Relaxed structures from a DFT study of interstitial Ga in InGaZnO4 (P2/m)

They can include metastable forms and reference structures, such as a clean host or a free molecule. Learned potentials proposed many of the starting structures, and made any amorphous part.

A periodic cell (Ga25In24O96Zn24, charge +1), relaxed in HSE06:
169
Lattice="-6.6269 -7.6318 8.5523 -6.6422 7.5823 -8.6074 -3.3892 -9.5682 -8.6349" pbc="T T T"
O -9.96 -1.938 -14.952
Ga -8.37 -2.929 -14.74
O -13.356 -5.792 -12.815
O -6.706 -5.782 -12.802
O -8.375 -2.932 -12.804
O -10.025 -0.064 -12.806
O -10.007 -5.788 -12.698
O -11.658 -2.904 -12.705
O -8.262 2.789 -12.657
In -11.685 -4.826 -11.732
In -8.362 -4.825 -11.7
In -10.012 -1.962 -11.694
In -6.705 -1.953 -11.689
In -8.341 0.877 -11.682
O -11.713 -6.75 -10.725
O -6.709 -3.868 -10.706
O -8.343 -1.014 -10.664
O -8.368 -6.729 -10.589
O -10.02 -3.872 -10.598
O -6.76 1.882 -10.359
Zn -11.682 -6.739 -8.788
Ga -8.328 -6.712 -8.665
Zn -5.042 -6.71 -8.694
Ga -9.979 -3.851 -8.674
Zn -6.683 -3.876 -8.723
Zn -8.346 -1.014 -8.679
O -6.743 -7.719 -8.493
O -8.386 -4.839 -8.504
O -10.06 -1.977 -8.474
O -13.391 -7.734 -8.423
Ga -5.042 -1.138 -8.422
Ga -6.799 1.909 -8.423
O -9.964 -7.643 -8.345
O -11.602 -4.801 -8.342
O -4.987 -4.77 -8.293
O -6.735 3.781 -8.307
O -6.687 -1.976 -8.203
O -8.342 0.9 -8.2
O -13.377 -9.71 -6.561
O -15.094 -6.733 -6.562
O -8.309 -6.706 -6.58
O -9.961 -3.843 -6.571
O -9.936 -9.609 -6.474
O -6.755 -9.583 -6.474
O -13.297 -3.81 -6.468
O -11.68 -1.049 -6.461
Ga -9.847 -7.73 -6.354
O -4.978 -6.678 -6.353
Ga -11.618 -4.662 -6.354
O -3.406 -3.894 -6.404
O -5.064 -0.996 -6.432
O -6.682 1.816 -6.432
O -8.371 4.709 -6.402
Zn -13.466 -7.776 -6.317
O -11.551 -6.669 -6.325
O -6.609 -3.84 -6.277
O -8.274 -0.976 -6.279
O -9.918 1.898 -6.282
O -4.933 4.769 -6.294
Ga -8.323 -10.545 -6.159
Zn -11.655 -10.548 -6.107
Zn -5.045 -10.503 -6.082
Ga -3.38 -7.647 -6.136
Zn -8.32 -4.807 -6.063
Ga -5.003 -4.804 -6.116
Ga -6.681 -1.963 -6.093
Ga -8.328 0.897 -6.101
Zn -6.67 -7.664 -6.048
Zn -3.324 -1.961 -6.025
Zn -9.982 -1.946 -6.035
Zn -6.658 3.806 -6.033
Zn -4.979 0.925 -5.945
O -9.761 -7.774 -4.424
O -11.615 -4.566 -4.42
O -13.53 -7.809 -4.342
O -8.351 -10.535 -4.223
In -11.659 -6.73 -4.241
O -5.006 -4.809 -4.174
O -13.296 -1.976 -4.219
O -6.648 -1.947 -4.167
O -8.294 0.913 -4.178
O -9.988 -13.37 -4.102
O -11.636 -10.467 -4.12
O -6.661 -7.639 -4.075
O -8.347 -4.821 -4.071
O -9.95 -1.939 -4.056
O -3.324 -1.934 -4.053
O -11.607 0.902 -4.082
O -4.954 0.928 -4.02
In -11.662 -12.429 -3.134
In -8.354 -12.425 -3.087
In -10 -9.559 -3.11
In -6.691 -9.557 -3.099
In -8.338 -6.714 -3.063
In -5.016 -6.702 -3.07
In -13.281 -3.882 -3.097
In -9.984 -3.864 -3.063
In -6.662 -3.861 -3.072
In -3.333 -3.848 -3.055
In -11.633 -1.014 -3.085
In -8.307 -0.995 -3.059
In -1.672 -0.976 -3.067
In -9.966 1.862 -3.104
In -6.64 1.874 -3.056
In -4.982 -0.998 -3.022
In -3.309 1.889 -3.016
O -11.686 -14.342 -2.13
O -6.703 -11.47 -2.101
O -8.391 -8.621 -2.083
O -3.356 -5.763 -2.069
O -11.66 -2.959 -2.076
O -5.013 -2.923 -2.058
O -6.663 -0.04 -2.063
O -8.347 -14.346 -1.995
O -10.011 -11.46 -1.994
O -5.022 -8.597 -1.974
O -8.306 -2.91 -1.959
O -9.963 -0.033 -1.963
Ga -11.656 -6.734 -1.858
O -6.667 -5.755 -1.948
O -9.943 -5.742 -1.9
O -1.668 -2.88 -1.931
O -3.307 -0.032 -1.948
O -11.672 -8.722 -1.807
Ga -8.397 -14.337 -0.072
Ga -10.009 -11.507 -0.055
Zn -6.707 -11.437 -0.13
Zn -8.329 -8.621 -0.099
Zn -3.356 -5.737 -0.09
Zn -11.639 -2.901 -0.092
Zn -4.979 -2.898 -0.073
Zn -6.618 -0.064 -0.091
Ga -5.022 -8.599 -0.036
O -11.725 -6.772 0.042
Ga -6.648 -5.752 -0.008
Ga -8.298 -2.891 -0.021
Ga -1.703 -2.858 0.008
Ga -9.975 -0.085 -0.041
Ga -3.324 -0.023 -0.007
O -8.405 -12.459 0.109
Zn -9.847 -5.682 0.084
O -8.347 -1.025 0.149
O -9.98 -15.279 0.219
O -10.009 -9.644 0.248
O -5.05 -6.723 0.198
O -6.706 -3.878 0.195
O -11.593 -0.972 0.249
O -1.723 -0.992 0.224
O -6.619 -9.504 0.261
O -8.214 -6.706 0.339
O -9.913 -3.754 0.338
O -3.272 -3.816 0.318
O -4.902 -0.963 0.269
O -6.676 -5.756 2.172
O -9.912 -5.718 2.209
O -8.318 -2.908 2.177
O -8.255 -8.57 2.274
O -4.91 -2.843 2.257
Ga -6.647 -9.526 2.45
Zn -8.325 -12.412 2.513
Ga -8.263 -6.693 2.467
Zn -4.982 -6.692 2.541
Ga -9.932 -3.801 2.463
Ga -3.309 -3.811 2.489
Zn -6.62 -3.827 2.551
O -8.309 -6.683 4.388
In -6.632 -5.73 5.516
O -6.667 -7.658 6.495
Zn -6.644 -7.636 8.476

A periodic cell (Ga25In24O96Zn24, charge +2, net moment 1 μB), relaxed in HSE06:
169
Lattice="-6.6269 -7.6318 8.5523 -6.6422 7.5823 -8.6074 -3.3892 -9.5682 -8.6349" pbc="T T T"
O -9.918 -1.969 -14.976
Ga -8.356 -2.931 -14.557
O -13.339 -5.785 -12.827
O -6.724 -5.772 -12.78
O -9.993 -0.091 -12.807
O -9.984 -5.767 -12.668
O -11.632 -2.922 -12.699
O -8.35 -2.936 -12.71
O -8.316 2.805 -12.652
In -11.678 -4.839 -11.696
In -10.011 -1.972 -11.666
In -8.339 0.893 -11.663
In -8.356 -4.852 -11.59
In -6.671 -1.951 -11.586
O -11.709 -6.771 -10.716
O -8.38 -1.018 -10.655
O -10.025 -3.865 -10.552
O -6.703 -3.887 -10.646
O -8.363 -6.764 -10.55
Zn -11.661 -6.742 -8.737
Zn -5.06 -6.704 -8.696
Zn -6.685 -3.868 -8.659
Zn -8.31 -0.993 -8.688
Ga -6.743 -9.588 -8.62
Ga -8.373 -6.745 -8.604
Ga -10.026 -3.917 -8.629
Ga -5.022 -1.002 -8.587
Ga -6.675 1.835 -8.605
Ga -13.265 -9.561 -8.483
Zn -3.519 -9.506 -8.494
O -8.403 -4.863 -8.458
O -13.375 -7.703 -8.394
O -6.755 -7.713 -8.405
O -10.09 -1.988 -8.395
O -6.738 3.708 -8.374
O -9.979 -7.661 -8.312
O -11.627 -4.823 -8.346
O -4.979 -4.788 -8.282
O -6.62 -1.928 -8.317
O -8.275 0.939 -8.309
O -13.432 -9.656 -6.497
O -15.019 -6.769 -6.48
O -8.393 -6.746 -6.473
O -10.031 -3.952 -6.516
O -6.748 -9.606 -6.449
O -13.269 -3.893 -6.442
O -3.398 -3.866 -6.439
O -6.62 -3.817 -6.352
O -5.044 -1.015 -6.445
O -8.219 -0.945 -6.387
O -6.69 1.842 -6.411
O -9.873 1.92 -6.375
O -8.34 4.693 -6.435
O -9.958 -9.546 -6.348
O -11.603 -6.7 -6.325
O -4.966 -6.674 -6.309
Zn -9.849 -2.031 -6.284
O -11.723 -1.057 -6.319
O -4.918 4.803 -6.337
Ga -8.352 -10.525 -6.166
Ga -9.988 -7.668 -6.153
Ga -11.648 -4.829 -6.172
Zn -11.651 -10.55 -6.06
Zn -5.059 -10.532 -6.056
Zn -13.321 -7.668 -6.064
Zn -6.687 -7.665 -6.087
Ga -3.35 -7.624 -6.122
Zn -8.315 -4.827 -6.05
Ga -5 -4.788 -6.15
Ga -6.628 -1.94 -6.131
Ga -8.285 0.928 -6.143
Zn -3.362 -1.94 -6.029
Zn -4.989 0.916 -6.037
Zn -6.658 3.763 -5.999
In -11.631 -1.002 -4.254
O -8.363 -10.539 -4.226
O -9.995 -7.667 -4.212
O -11.654 -4.759 -4.215
O -5.011 -4.778 -4.207
O -9.803 -2.041 -4.242
O -6.649 -1.941 -4.196
O -8.345 0.889 -4.193
O -10.001 -13.374 -4.101
O -11.665 -10.514 -4.095
O -13.296 -7.69 -4.094
O -6.665 -7.647 -4.103
O -8.291 -4.799 -4.076
O -3.319 -1.913 -4.05
O -4.964 0.932 -4.049
In -11.67 -12.443 -3.108
In -8.357 -12.434 -3.097
In -10.002 -9.578 -3.101
In -6.7 -9.574 -3.15
In -11.645 -6.717 -3.119
In -8.329 -6.715 -3.088
In -5.018 -6.683 -3.147
In -13.305 -3.871 -3.084
In -9.966 -3.857 -3.088
In -6.66 -3.84 -3.072
In -3.349 -3.832 -3.068
In -8.3 -1.002 -3.09
In -4.992 -0.982 -3.058
In -9.962 1.875 -3.097
In -6.639 1.866 -3.061
In -3.319 1.875 -3.052
In -1.68 -0.978 -3.026
O -11.696 -14.381 -2.124
O -6.708 -11.472 -2.109
O -8.344 -8.638 -2.108
O -10.015 -5.76 -2.105
O -3.389 -5.762 -2.083
O -5.019 -2.897 -2.068
O -6.68 -0.049 -2.069
O -8.346 -14.374 -1.978
O -10.007 -11.487 -1.992
O -11.636 -8.607 -1.978
O -5.026 -8.593 -2.018
O -13.286 -5.768 -1.992
O -6.649 -5.756 -1.971
O -11.64 -2.901 -1.985
O -8.341 -2.873 -1.951
O -1.654 -2.862 -1.92
O -9.95 -0.035 -1.871
O -3.314 -0.021 -1.925
Ga -11.615 -1.003 -1.779
Ga -5.026 -8.601 -0.156
Ga -10.015 -11.491 -0.052
Zn -6.686 -11.503 -0.139
Zn -8.361 -8.605 -0.14
Zn -9.982 -5.777 -0.126
Zn -3.322 -5.717 -0.117
Zn -4.996 -2.876 -0.084
Zn -6.626 -0.019 -0.086
Ga -8.358 -14.334 -0.031
Ga -6.705 -5.74 -0.05
Ga -8.312 -2.898 -0.003
Ga -1.695 -2.885 0.024
O -8.407 -12.464 0.132
O -10.048 -9.617 0.141
Zn -11.626 -3.055 0.092
O -11.547 -0.963 0.073
O -5.068 -6.752 0.214
O -11.691 -6.748 0.173
O -8.285 -6.678 0.247
O -6.71 -3.863 0.159
O -8.324 -1.019 0.24
O -1.754 -1.006 0.239
O -9.971 -15.228 0.292
O -6.593 -9.516 0.277
O -9.884 -3.856 0.328
O -3.293 -3.793 0.298
O -4.941 -0.942 0.318
O -6.743 -5.731 2.091
O -8.304 -8.561 2.167
O -8.336 -2.905 2.169
Ga -6.757 -9.61 2.265
Zn -4.987 -6.526 2.319
O -9.899 -5.723 2.286
O -4.919 -2.84 2.263
Ga -8.301 -6.694 2.441
Zn -8.342 -12.426 2.529
Ga -9.912 -3.846 2.484
Ga -3.303 -3.791 2.477
Zn -6.633 -3.813 2.556
O -6.816 -9.645 4.262
O -8.25 -6.732 4.401
O -4.975 -6.484 4.366
In -6.628 -5.722 5.528
O -6.631 -7.656 6.622

A periodic cell (Ga25In24O96Zn24, charge +3), relaxed in HSE06:
169
Lattice="-6.6269 -7.6318 8.5523 -6.6422 7.5823 -8.6074 -3.3892 -9.5682 -8.6349" pbc="T T T"
Ga -10.079 -2.098 -17.107
O -9.98 -1.924 -15.059
Ga -8.347 -2.941 -14.658
O -13.324 -5.723 -12.856
O -6.691 -5.78 -12.804
O -8.386 -2.893 -12.772
O -9.997 -5.76 -12.684
O -11.613 -2.882 -12.658
O -9.982 -0.106 -12.733
O -8.329 2.785 -12.652
In -11.649 -4.808 -11.659
In -8.349 -4.828 -11.677
In -10.002 -1.975 -11.554
In -6.687 -1.941 -11.628
In -8.324 0.894 -11.602
O -11.676 -6.752 -10.717
O -6.721 -3.878 -10.664
O -8.349 -6.722 -10.553
O -8.35 -1.017 -10.618
O -9.993 -3.879 -10.528
Zn -4.962 -6.751 -8.826
Zn -11.651 -6.736 -8.73
Zn -6.673 -3.878 -8.673
Ga -13.36 -9.609 -8.575
Ga -6.746 -9.57 -8.611
Ga -8.349 -6.727 -8.608
Ga -10.019 -3.881 -8.582
Zn -8.33 -1.012 -8.633
Ga -5.03 -0.995 -8.593
Ga -6.681 1.842 -8.573
Ga -8.322 4.663 -8.581
O -6.699 -7.683 -8.466
Ga -14.906 -6.65 -8.5
O -13.361 -7.722 -8.365
O -8.4 -4.849 -8.396
O -10.077 -1.982 -8.402
O -6.707 3.725 -8.385
O -9.953 -7.654 -8.328
O -11.621 -4.808 -8.318
O -4.951 -4.84 -8.348
O -6.617 -1.938 -8.29
O -8.308 0.947 -8.266
O -13.406 -9.649 -6.511
O -6.732 -9.602 -6.51
O -15.08 -6.784 -6.516
O -8.363 -6.77 -6.481
O -10.043 -3.89 -6.463
O -3.417 -3.866 -6.456
O -8.338 4.716 -6.464
O -9.971 -9.559 -6.393
O -11.595 -6.698 -6.356
O -4.884 -6.727 -6.42
O -6.586 -3.842 -6.36
O -11.694 -1.023 -6.38
O -8.258 -0.975 -6.356
O -5.049 -1.008 -6.432
O -6.712 1.842 -6.424
O -13.247 -3.843 -6.34
O -4.931 4.781 -6.309
Ga -8.349 -10.503 -6.165
Ga -9.984 -7.672 -6.185
Ga -11.638 -4.821 -6.152
Ga -4.986 -4.826 -6.177
Ga -6.636 -1.949 -6.157
Ga -8.303 0.905 -6.156
O -9.933 1.892 -6.236
Zn -11.673 -10.534 -6.058
Zn -13.298 -7.692 -6.078
Zn -6.646 -7.662 -6.11
Zn -8.324 -4.817 -6.113
Zn -9.969 -1.959 -6.084
Zn -5.087 -10.54 -5.983
Ga -3.346 -7.655 -5.971
Zn -3.368 -1.939 -6.022
Zn -5.012 0.919 -6.026
Zn -6.641 3.773 -6.029
O -9.974 -13.16 -4.207
O -8.328 -10.482 -4.229
O -9.999 -7.683 -4.242
O -11.647 -4.827 -4.21
O -5 -4.837 -4.234
O -6.666 -1.942 -4.212
O -8.303 0.876 -4.193
O -11.658 -10.492 -4.097
O -13.315 -7.671 -4.111
O -6.629 -7.654 -4.126
O -8.313 -4.798 -4.126
O -9.92 -1.936 -4.077
O -3.341 -1.951 -4.039
O -4.983 0.928 -4.039
In -8.342 -6.727 -3.174
In -6.662 -3.842 -3.168
In -11.652 -1.132 -3.212
In -9.857 1.952 -3.24
In -11.669 -12.398 -3.095
In -8.329 -12.374 -3.094
In -9.994 -9.56 -3.091
In -6.678 -9.539 -3.08
In -11.645 -6.73 -3.107
In -5.014 -6.704 -3.102
In -13.312 -3.906 -3.095
In -9.965 -3.894 -3.085
In -3.367 -3.857 -3.062
In -8.302 -1.003 -3.062
In -5.008 -0.996 -3.058
In -1.717 -1.014 -2.994
In -6.62 1.879 -3.048
In -3.361 1.874 -3.012
O -11.59 -14.419 -2.281
O -6.685 -11.443 -2.087
O -8.342 -8.596 -2.089
O -9.978 -5.805 -2.096
O -3.398 -5.767 -2.052
O -11.649 -2.962 -2.114
O -5.051 -2.932 -2.07
O -6.692 -0.05 -2.067
O -9.985 -11.466 -1.979
O -11.649 -8.615 -1.986
O -13.3 -5.786 -1.966
O -6.672 -5.746 -2.045
O -8.302 -2.91 -1.97
O -8.136 -14.209 -1.914
O -5.026 -8.557 -1.922
O -1.696 -2.903 -1.904
O -3.334 -0.041 -1.902
O -10.183 0.079 -1.91
Zn -11.997 1.152 -1.743
Ga -6.682 -5.736 -0.199
Zn -6.651 -11.438 -0.107
Zn -8.33 -8.614 -0.108
Zn -9.99 -5.762 -0.116
Zn -3.363 -5.738 -0.089
Zn -11.631 -2.938 -0.134
Zn -4.988 -2.873 -0.098
Zn -6.651 -0.022 -0.078
O -9.819 -15.415 -0.046
Ga -10.013 -11.462 -0.039
Ga -5.032 -8.586 0.003
Ga -8.347 -2.9 -0.033
O -10.049 -9.59 0.143
O -8.387 -1.013 0.108
O -8.378 -12.393 0.212
O -11.699 -6.751 0.164
O -6.721 -3.917 0.238
O -1.683 -0.983 0.214
O -6.611 -9.511 0.316
O -5.127 -6.68 0.282
O -8.209 -6.635 0.339
O -9.937 -3.826 0.262
O -3.29 -3.817 0.334
O -11.642 -0.968 0.276
O -4.941 -0.94 0.294
O -8.379 -2.871 2.093
O -8.283 -8.602 2.195
O -9.938 -5.709 2.21
O -4.899 -2.806 2.227
Ga -6.663 -9.548 2.429
Ga -8.37 -6.735 2.358
Ga -9.949 -3.833 2.444
Ga -3.304 -3.789 2.442
Zn -6.638 -3.726 2.395
Zn -8.334 -12.375 2.537
Zn -5.006 -6.67 2.484
O -6.774 -5.74 2.571
O -6.708 -9.552 4.394
O -8.487 -6.848 4.354
O -5.05 -6.631 4.639
In -6.888 -5.596 4.774
O -6.635 -7.846 6.692

A periodic cell (Ga25In24O96Zn24, charge +2, net moment 1 μB), relaxed in HSE06:
169
Lattice="-6.6269 -7.6318 8.5523 -6.6422 7.5823 -8.6074 -3.3892 -9.5682 -8.6349" pbc="T T T"
Ga -10.081 -2.097 -17.108
O -9.983 -1.923 -15.057
Ga -8.348 -2.941 -14.664
O -13.321 -5.721 -12.86
O -6.694 -5.779 -12.807
O -8.386 -2.893 -12.774
O -9.996 -5.759 -12.687
O -11.613 -2.88 -12.659
O -9.983 -0.104 -12.733
O -8.33 2.785 -12.654
In -11.649 -4.808 -11.662
In -8.35 -4.827 -11.681
In -10.002 -1.975 -11.557
In -6.688 -1.941 -11.633
In -8.324 0.895 -11.604
O -11.675 -6.751 -10.718
O -6.722 -3.876 -10.665
O -8.352 -6.72 -10.553
O -8.35 -1.017 -10.62
O -9.993 -3.879 -10.529
Zn -4.961 -6.751 -8.826
Zn -11.651 -6.736 -8.733
Zn -6.672 -3.879 -8.676
Ga -13.358 -9.608 -8.574
Ga -6.746 -9.568 -8.611
Ga -8.349 -6.726 -8.608
Ga -10.018 -3.881 -8.584
Zn -8.329 -1.013 -8.635
Ga -5.031 -0.995 -8.595
Ga -6.68 1.842 -8.575
Ga -8.322 4.664 -8.583
O -6.701 -7.681 -8.461
Ga -14.906 -6.648 -8.501
O -13.357 -7.719 -8.357
O -8.399 -4.848 -8.395
O -10.075 -1.984 -8.405
O -6.707 3.724 -8.388
O -9.953 -7.651 -8.325
O -11.619 -4.809 -8.317
O -4.953 -4.839 -8.343
O -6.617 -1.939 -8.291
O -8.307 0.945 -8.27
O -13.404 -9.649 -6.508
O -6.732 -9.601 -6.507
O -15.079 -6.781 -6.514
O -8.363 -6.768 -6.477
O -10.042 -3.89 -6.465
O -3.419 -3.863 -6.454
O -8.336 4.715 -6.466
O -9.97 -9.557 -6.391
O -11.592 -6.697 -6.352
O -4.886 -6.723 -6.416
O -6.587 -3.84 -6.358
O -11.693 -1.025 -6.39
O -8.257 -0.976 -6.36
O -5.05 -1.008 -6.434
O -6.71 1.842 -6.431
O -13.245 -3.845 -6.342
O -4.931 4.779 -6.311
Ga -8.349 -10.504 -6.164
Ga -9.984 -7.671 -6.184
Ga -11.636 -4.821 -6.152
Ga -4.987 -4.825 -6.176
Ga -6.636 -1.949 -6.156
Ga -8.301 0.905 -6.158
O -9.929 1.891 -6.244
Zn -11.671 -10.536 -6.061
Zn -13.298 -7.691 -6.082
Zn -6.646 -7.661 -6.11
Zn -8.324 -4.816 -6.111
Zn -9.968 -1.959 -6.084
Zn -5.086 -10.539 -5.986
Ga -3.347 -7.655 -5.974
Zn -3.368 -1.937 -6.021
Zn -5.011 0.92 -6.027
Zn -6.641 3.773 -6.032
O -9.976 -13.158 -4.21
O -8.328 -10.481 -4.228
O -9.998 -7.683 -4.24
O -11.645 -4.827 -4.21
O -5.001 -4.836 -4.233
O -6.666 -1.941 -4.212
O -8.295 0.876 -4.198
O -11.657 -10.491 -4.098
O -13.314 -7.67 -4.113
O -6.629 -7.653 -4.125
O -8.312 -4.799 -4.126
O -9.916 -1.942 -4.08
O -3.342 -1.95 -4.04
O -11.682 0.946 -3.977
O -4.983 0.929 -4.042
In -8.341 -6.727 -3.171
In -6.662 -3.84 -3.165
In -11.65 -1.133 -3.216
In -9.854 1.952 -3.246
In -11.671 -12.399 -3.096
In -8.33 -12.376 -3.095
In -9.994 -9.562 -3.091
In -6.677 -9.539 -3.079
In -11.645 -6.73 -3.108
In -5.014 -6.703 -3.1
In -13.312 -3.905 -3.096
In -9.964 -3.894 -3.083
In -3.366 -3.856 -3.061
In -8.304 -1 -3.059
In -5.008 -0.995 -3.056
In -1.716 -1.011 -2.995
In -6.62 1.88 -3.05
In -3.361 1.875 -3.013
O -11.595 -14.416 -2.279
O -6.685 -11.442 -2.086
O -8.343 -8.596 -2.087
O -9.978 -5.806 -2.095
O -3.398 -5.766 -2.051
O -11.649 -2.963 -2.115
O -5.052 -2.931 -2.069
O -6.691 -0.048 -2.065
O -9.987 -11.465 -1.978
O -11.65 -8.616 -1.987
O -13.3 -5.787 -1.968
O -6.672 -5.746 -2.044
O -8.301 -2.91 -1.969
O -8.131 -14.205 -1.909
O -5.025 -8.557 -1.921
O -1.697 -2.904 -1.906
O -3.337 -0.039 -1.902
O -10.177 0.077 -1.907
Zn -11.995 1.153 -1.745
Ga -6.681 -5.737 -0.196
Zn -6.651 -11.44 -0.108
Zn -8.33 -8.615 -0.107
Zn -9.99 -5.762 -0.115
Zn -3.363 -5.739 -0.086
Zn -11.632 -2.934 -0.134
Zn -4.989 -2.872 -0.095
Zn -6.651 -0.02 -0.076
O -9.82 -15.411 -0.041
Ga -10.014 -11.462 -0.039
Ga -5.031 -8.587 0.006
Ga -8.346 -2.9 -0.031
O -10.051 -9.59 0.143
O -8.384 -1.013 0.113
O -8.379 -12.388 0.218
O -11.699 -6.753 0.16
O -6.721 -3.917 0.238
O -1.687 -0.983 0.216
O -6.611 -9.513 0.313
O -5.126 -6.681 0.281
O -8.21 -6.636 0.337
O -9.937 -3.825 0.258
O -3.291 -3.817 0.332
O -11.641 -0.967 0.283
O -4.942 -0.938 0.296
O -8.38 -2.873 2.091
O -8.283 -8.604 2.189
O -9.94 -5.71 2.202
O -4.899 -2.805 2.224
Ga -6.662 -9.549 2.427
Ga -8.371 -6.735 2.357
Ga -9.951 -3.833 2.442
Ga -3.304 -3.789 2.44
Zn -6.637 -3.728 2.395
Zn -8.335 -12.374 2.535
Zn -5.003 -6.671 2.486
O -6.774 -5.742 2.565
O -8.491 -6.847 4.348
O -6.708 -9.555 4.388
In -6.884 -5.599 4.776
O -6.635 -7.85 6.694

A periodic cell (Ga25In24O96Zn24, charge +3), relaxed in HSE06:
169
Lattice="-6.6269 -7.6318 8.5523 -6.6422 7.5823 -8.6074 -3.3892 -9.5682 -8.6349" pbc="T T T"
O -9.918 -1.971 -14.963
Ga -8.348 -2.933 -14.544
O -13.336 -5.787 -12.839
O -6.713 -5.771 -12.763
O -9.99 -0.091 -12.801
O -9.983 -5.765 -12.655
O -11.63 -2.926 -12.692
O -8.346 -2.938 -12.7
O -8.322 2.794 -12.663
In -11.677 -4.838 -11.685
In -10.009 -1.974 -11.659
In -8.343 0.89 -11.653
In -8.353 -4.85 -11.576
In -6.669 -1.953 -11.572
O -11.712 -6.774 -10.711
O -6.7 -3.888 -10.633
O -8.382 -1.019 -10.647
O -8.359 -6.763 -10.542
O -10.026 -3.864 -10.543
Ga -14.998 -6.762 -8.655
Zn -11.656 -6.733 -8.731
Zn -5.056 -6.708 -8.69
Zn -8.317 -0.991 -8.683
Ga -6.74 -9.588 -8.624
Ga -8.373 -6.744 -8.597
Ga -10.028 -3.907 -8.622
Zn -6.686 -3.865 -8.648
Ga -5.022 -1 -8.58
Ga -6.674 1.834 -8.599
Zn -3.523 -9.511 -8.463
Ga -13.247 -9.554 -8.425
O -13.37 -7.715 -8.426
O -6.754 -7.715 -8.408
O -8.411 -4.859 -8.44
O -10.099 -1.98 -8.391
O -6.725 3.717 -8.416
O -9.982 -7.661 -8.309
O -11.628 -4.816 -8.333
O -4.976 -4.79 -8.289
O -6.626 -1.92 -8.304
O -8.278 0.942 -8.302
O -13.413 -9.649 -6.466
O -6.733 -9.618 -6.47
O -15.019 -6.788 -6.5
O -8.392 -6.752 -6.472
O -10.037 -3.932 -6.492
O -8.33 4.697 -6.457
O -9.96 -9.55 -6.359
O -13.276 -3.887 -6.429
O -3.395 -3.872 -6.447
O -6.616 -3.819 -6.358
O -5.048 -1.008 -6.443
O -8.235 -0.946 -6.367
O -9.882 1.918 -6.362
O -6.695 1.853 -6.418
O -11.608 -6.693 -6.324
O -4.952 -6.684 -6.331
Zn -9.872 -2.011 -6.277
O -11.738 -1.054 -6.31
O -4.912 4.794 -6.318
Ga -8.347 -10.525 -6.175
Ga -9.991 -7.669 -6.155
Ga -11.65 -4.821 -6.171
Ga -4.998 -4.793 -6.16
Zn -6.682 -7.672 -6.097
Ga -3.345 -7.631 -6.105
Zn -8.315 -4.828 -6.07
Ga -6.633 -1.94 -6.142
Ga -8.289 0.93 -6.144
Zn -11.636 -10.558 -6.033
Zn -5.055 -10.538 -6.037
Zn -13.319 -7.656 -6.037
Zn -3.366 -1.943 -6.043
Zn -4.988 0.923 -6.037
Zn -6.662 3.765 -5.975
O -8.36 -10.533 -4.235
O -10.001 -7.667 -4.215
O -5.016 -4.787 -4.218
O -11.659 -4.746 -4.204
O -9.894 -1.976 -4.199
O -6.665 -1.942 -4.204
In -11.693 -1.013 -4.235
O -8.346 0.891 -4.187
O -9.998 -13.376 -4.11
O -11.661 -10.52 -4.078
O -13.297 -7.688 -4.079
O -6.665 -7.648 -4.116
O -8.3 -4.787 -4.091
O -3.327 -1.921 -4.061
O -4.963 0.936 -4.049
In -6.701 -9.572 -3.153
In -11.663 -12.446 -3.086
In -8.354 -12.427 -3.113
In -10 -9.576 -3.097
In -11.643 -6.719 -3.111
In -8.332 -6.711 -3.108
In -5.022 -6.686 -3.149
In -13.323 -3.886 -3.09
In -9.964 -3.856 -3.103
In -6.661 -3.843 -3.085
In -3.36 -3.84 -3.083
In -8.298 -0.998 -3.098
In -4.998 -0.984 -3.068
In -9.954 1.884 -3.106
In -6.634 1.868 -3.051
In -1.699 -0.99 -3.036
In -3.317 1.874 -3.045
O -11.681 -14.398 -2.122
O -6.711 -11.473 -2.113
O -8.345 -8.629 -2.114
O -3.394 -5.761 -2.085
O -10.015 -5.749 -2.111
O -5.024 -2.898 -2.078
O -11.644 -2.792 -2.078
O -6.684 -0.049 -2.071
O -8.341 -14.381 -2.002
O -9.996 -11.489 -1.991
O -11.634 -8.607 -1.969
O -5.03 -8.592 -2.025
O -13.285 -5.763 -1.988
O -6.658 -5.755 -1.98
O -8.352 -2.868 -1.973
O -1.658 -2.867 -1.936
O -10.014 -0.074 -1.919
O -3.306 -0.023 -1.933
Ga -11.585 -1.007 -1.652
Zn -8.365 -8.601 -0.15
Ga -5.031 -8.599 -0.168
Ga -10.009 -11.494 -0.05
Zn -6.688 -11.507 -0.147
Zn -9.977 -5.781 -0.13
Ga -6.705 -5.74 -0.06
Zn -3.325 -5.718 -0.122
Zn -4.998 -2.878 -0.094
Zn -6.62 -0.016 -0.086
Ga -8.318 -2.898 -0.018
Ga -1.692 -2.886 0.011
O -8.402 -12.477 0.129
O -10.046 -9.617 0.147
Zn -11.628 -3.075 0.133
O -9.962 -15.253 0.245
O -5.072 -6.752 0.208
O -11.688 -6.743 0.177
O -6.718 -3.864 0.152
O -11.54 -0.967 0.168
O -8.331 -1.016 0.205
O -1.734 -1.001 0.185
O -6.598 -9.518 0.266
O -8.281 -6.678 0.26
O -9.894 -3.851 0.29
O -3.289 -3.793 0.296
O -4.937 -0.944 0.309
O -6.732 -5.731 2.108
O -8.345 -2.9 2.15
Ga -6.76 -9.61 2.239
O -8.3 -8.563 2.182
Zn -4.984 -6.538 2.313
O -9.891 -5.714 2.291
O -4.919 -2.84 2.255
Ga -8.294 -6.693 2.439
Zn -8.345 -12.439 2.516
Ga -9.906 -3.846 2.512
Zn -6.636 -3.807 2.543
Ga -3.301 -3.787 2.463
O -6.801 -9.64 4.278
O -8.234 -6.742 4.411
O -4.962 -6.562 4.396
In -6.622 -5.716 5.514
O -6.51 -7.733 6.505
